Relaxed structures: RbNaZnS2

One point defect at a time was put into RbNaZnS2: S vacancy; Rb vacancy. The perfect cell has 30 atoms. Its lattice was held, and the atoms relaxed.

RbNaZnS2 (C2/c), relaxed in r2SCAN:
{"group": "C2/c", "cell": {"a": 8.076, "b": 11.723, "c": 6.423, "beta": 123.37}, "sites": [["Na", "4e", 0, 0.2392, 0.75], ["Rb", "4e", 0, 0.1205, 0.25], ["S", "8f", 0.1827, 0.3934, 0.1275], ["Zn", "4e", 0, 0.496, 0.25]]}

RbNaZnS2 (C2/c), relaxed in r2SCAN+D3(BJ):
{"group": "C2/c", "cell": {"a": 8.037, "b": 11.583, "c": 6.385, "beta": 123.45}, "sites": [["Na", "4e", 0, 0.2387, 0.75], ["Rb", "4e", 0, 0.1223, 0.25], ["S", "8f", 0.1838, 0.3927, 0.1293], ["Zn", "4e", 0, 0.4962, 0.25]]}

A neutral S vacancy in RbNaZnS2 (C2/c), 30-atom cell, relaxed in r2SCAN:
29
Lattice="-0.4743 -5.8617 -5.3667 -0.4743 5.8617 -5.3667 11.6401 0 -5.2964" pbc="T T T"
S 5.839 1.234 -12.575
Na 8.046 2.809 -12.058
Rb 8.053 -1.39 -12.017
Zn 3.899 0.006 -11.836
S 10.26 1.273 -11.443
S 8.099 4.641 -9.998
Zn 2.586 -0.318 -9.614
Rb 10.415 -4.48 -9.4
Zn 10.235 -0.014 -9.384
Na 10.314 3.106 -9.402
Na 6.177 -2.766 -9.255
Na 2.131 2.939 -9.329
Rb 6.131 1.591 -9.237
S 0.449 -1.282 -8.863
S 8.243 -1.136 -8.681
S 4.273 4.603 -8.596
S 2.541 1.052 -7.433
S 10.335 1.29 -7.356
Na 0.379 -3.024 -6.8
Zn 0.531 0.013 -6.826
Rb 0.445 4.55 -6.759
Zn 8.424 0.114 -6.627
Rb 4.476 -1.495 -6.537
Na 4.348 2.881 -6.512
S 2.495 -4.497 -6.122
S 6.516 1.32 -5.887
S 0.467 -1.289 -4.724
Rb 2.555 1.259 -4.027
Zn 6.654 -0.03 -3.879

A neutral S vacancy in RbNaZnS2 (C2/c), 30-atom cell, relaxed in PBEsol:
29
Lattice="-0.4478 -5.7966 -5.3149 -0.4478 5.7966 -5.3149 11.7069 0 -5.3087" pbc="T T T"
S 5.908 1.229 -12.484
Na 8.132 2.775 -11.992
Rb 8.121 -1.354 -11.948
Zn 3.987 0.002 -11.753
S 10.355 1.244 -11.407
S 8.177 4.601 -9.93
Zn 2.634 -0.3 -9.534
Rb 10.488 -4.437 -9.364
Zn 10.322 -0.018 -9.352
Na 10.4 3.077 -9.364
Na 6.228 -2.704 -9.226
Rb 6.209 1.58 -9.184
Na 2.188 2.905 -9.24
S 0.507 -1.256 -8.801
S 8.33 -1.112 -8.665
S 4.347 4.555 -8.552
S 2.592 1.011 -7.363
S 10.41 1.264 -7.325
Zn 0.568 0.013 -6.762
Na 0.421 -2.996 -6.741
Rb 0.462 4.518 -6.693
Zn 8.489 0.114 -6.613
Rb 4.514 -1.492 -6.497
Na 4.393 2.846 -6.459
S 2.544 -4.47 -6.081
S 6.573 1.288 -5.892
S 0.5 -1.263 -4.667
Rb 2.602 1.222 -3.999
Zn 6.698 -0.025 -3.886

A neutral S vacancy in RbNaZnS2 (C2/c), 30-atom cell, relaxed in r2SCAN+D3(BJ):
29
Lattice="-0.4702 -5.7913 -5.33 -0.4702 5.7913 -5.33 11.5853 0 -5.2644" pbc="T T T"
S 5.82 1.24 -12.488
Na 8.015 2.77 -11.988
Rb 8.01 -1.403 -11.938
Zn 3.904 0.004 -11.755
S 10.219 1.265 -11.383
S 8.062 4.576 -9.927
Zn 2.603 -0.336 -9.544
Rb 10.342 -4.411 -9.341
Zn 10.182 -0.016 -9.329
Na 2.123 2.904 -9.258
Na 10.271 3.078 -9.343
Na 6.075 -2.676 -9.2
Rb 6.101 1.591 -9.175
S 0.464 -1.284 -8.814
S 8.193 -1.126 -8.639
S 4.256 4.546 -8.543
S 2.548 1.03 -7.374
S 10.292 1.279 -7.305
Na 0.387 -3.005 -6.751
Zn 0.536 0.005 -6.784
Rb 0.447 4.472 -6.715
Zn 8.382 0.113 -6.589
Rb 4.474 -1.492 -6.484
Na 4.321 2.85 -6.452
S 2.496 -4.45 -6.076
S 6.491 1.329 -5.854
S 0.465 -1.288 -4.685
Rb 2.538 1.256 -3.999
Zn 6.627 -0.013 -3.856

A neutral Rb vacancy in RbNaZnS2 (C2/c), 30-atom cell, spin-polarized, relaxed in r2SCAN:
29
Lattice="-0.4743 -5.8617 -5.3667 -0.4743 5.8617 -5.3667 11.6401 0 -5.2964" pbc="T T T"
S 5.964 1.191 -12.682
Rb 8.019 -1.485 -12.022
Zn 4.041 0.028 -12.038
Na 8.019 2.801 -12.022
S 10.073 1.191 -11.363
S 8.194 4.615 -10.016
S 4.161 -1.107 -9.93
Rb 10.286 -4.361 -9.395
Zn 10.249 -0.102 -9.367
Zn 2.199 0.048 -9.374
Na 10.353 3.045 -9.416
Na 6.158 -2.817 -9.262
Rb 6.226 1.501 -9.283
S 0.236 -1.107 -8.818
S 8.317 -1.247 -8.662
S 4.468 4.434 -8.544
S 10.406 1.218 -7.376
S 2.2 1.303 -7.361
Na 0.619 -3.167 -7.089
Rb 0.587 4.587 -6.807
Zn 0.356 0.028 -6.71
Zn 8.493 0.042 -6.656
Rb 4.284 -1.274 -6.575
Na 4.252 2.695 -6.293
S 2.671 -4.558 -6.021
S 6.58 1.218 -5.935
S 0.403 -1.428 -4.838
Na 2.673 -2.728 -4.007
Zn 6.737 -0.102 -3.944

A neutral Rb vacancy in RbNaZnS2 (C2/c), 30-atom cell, spin-polarized, relaxed in PBEsol:
29
Lattice="-0.4478 -5.7966 -5.3149 -0.4478 5.7966 -5.3149 11.7069 0 -5.3087" pbc="T T T"
S 6.048 1.161 -12.577
Rb 8.108 -1.459 -11.954
Na 8.108 2.765 -11.954
Zn 4.118 0.026 -11.945
S 10.169 1.161 -11.331
S 8.278 4.575 -9.95
S 4.222 -1.081 -9.838
Rb 10.39 -4.316 -9.366
Na 10.439 3.012 -9.389
Zn 10.326 -0.112 -9.337
Zn 2.255 0.053 -9.299
Na 6.226 -2.785 -9.204
Rb 6.275 1.481 -9.227
S 0.288 -1.081 -8.761
S 8.387 -1.221 -8.643
S 4.546 4.378 -8.498
S 10.478 1.189 -7.351
S 2.236 1.287 -7.289
Na 0.661 -3.136 -7.04
Zn 0.392 0.026 -6.654
Rb 0.63 4.558 -6.747
Zn 8.556 0.046 -6.639
Rb 4.328 -1.239 -6.537
Na 4.297 2.661 -6.245
S 2.722 -4.51 -5.995
S 6.635 1.189 -5.927
S 0.412 -1.419 -4.786
Na 2.703 -2.685 -3.985
Zn 6.786 -0.112 -3.94

A neutral Rb vacancy in RbNaZnS2 (C2/c), 30-atom cell, spin-polarized, relaxed in r2SCAN+D3(BJ):
29
Lattice="-0.4702 -5.7913 -5.33 -0.4702 5.7913 -5.33 11.5853 0 -5.2644" pbc="T T T"
S 5.941 1.187 -12.585
Zn 4.025 0.027 -11.955
Rb 7.984 -1.488 -11.943
Na 7.984 2.767 -11.943
S 10.027 1.187 -11.302
S 8.16 4.554 -9.939
S 4.15 -1.094 -9.849
Na 10.305 3.015 -9.357
Rb 10.227 -4.295 -9.335
Zn 10.205 -0.098 -9.309
Zn 2.191 0.052 -9.311
Na 6.133 -2.776 -9.2
Rb 6.211 1.497 -9.222
S 0.232 -1.094 -8.773
S 8.278 -1.237 -8.618
S 4.444 4.373 -8.494
S 10.361 1.213 -7.321
S 2.197 1.296 -7.298
Na 0.622 -3.136 -7.058
Rb 0.577 4.503 -6.759
Zn 0.358 0.027 -6.667
Zn 8.454 0.042 -6.613
Rb 4.275 -1.288 -6.533
Na 4.231 2.655 -6.235
S 2.655 -4.495 -5.994
S 6.547 1.213 -5.905
S 0.408 -1.418 -4.798
Na 2.661 -2.683 -3.981
Zn 6.702 -0.098 -3.917
